Relaxed structures: MgMoSe4

In MgMoSe4, every Mo atom was replaced by Te or W. Each began in the structure of MgMoSe4, and the atoms and the lattice relaxed within its symmetry.

MgMoSe4 (P2/c), relaxed in vdW-DF2 (VASP):
{"group": "P2/c", "cell": {"a": 6.033, "b": 7.908, "c": 6.494, "beta": 90.19}, "sites": [["Mg", "2e", 0, 0.1784, 0.75], ["Mo", "2f", 0.5, 0.3206, 0.25], ["Se", "4g", 0.2403, 0.1218, 0.1016], ["Se", "4g", 0.2699, 0.4063, 0.5675]]}

MgMoSe4 (P2/c), relaxed in HSE06 (our DFT code):
{"group": "P2/c", "cell": {"a": 5.92, "b": 7.608, "c": 6.241, "beta": 90.43}, "sites": [["Mg", "2e", 0, 0.1823, 0.75], ["Mo", "2f", 0.5, 0.3212, 0.25], ["Se", "4g", 0.2351, 0.1227, 0.1108], ["Se", "4g", 0.2785, 0.4101, 0.5689]]}

MgTeSe4 (P2/c), relaxed in PBEsol (our DFT code):
{"group": "P2/c", "cell": {"a": 5.743, "b": 7.622, "c": 7.211, "beta": 96.38}, "sites": [["Mg", "2e", 0, 0.1666, 0.75], ["Se", "4g", 0.175, 0.4222, 0.5363], ["Se", "4g", 0.2514, 0.0674, 0.0625], ["Te", "2f", 0.5, 0.3044, 0.25]]}

MgTeSe4 (P2/c), relaxed in vdW-DF2 (VASP):
{"group": "P2/c", "cell": {"a": 6.099, "b": 8.02, "c": 7.525, "beta": 98.62}, "sites": [["Mg", "2e", 0, 0.1664, 0.75], ["Se", "4g", 0.166, 0.4189, 0.5458], ["Se", "4g", 0.2519, 0.0657, 0.0609], ["Te", "2f", 0.5, 0.2979, 0.25]]}

MgTeSe4 (P2/c), relaxed in HSE06 (our DFT code):
{"group": "P2/c", "cell": {"a": 5.753, "b": 7.796, "c": 7.235, "beta": 94.54}, "sites": [["Mg", "2e", 0, 0.1698, 0.75], ["Se", "4g", 0.1739, 0.4299, 0.5437], ["Se", "4g", 0.245, 0.0776, 0.0714], ["Te", "2f", 0.5, 0.2923, 0.25]]}

MgWSe4 (P2/c), relaxed in vdW-DF2 (VASP):
{"group": "P2/c", "cell": {"a": 6.085, "b": 7.868, "c": 6.504, "beta": 90.87}, "sites": [["Mg", "2e", 0, 0.1816, 0.75], ["Se", "4g", 0.2423, 0.1222, 0.1011], ["Se", "4g", 0.2718, 0.4052, 0.5651], ["W", "2f", 0.5, 0.3236, 0.25]]}
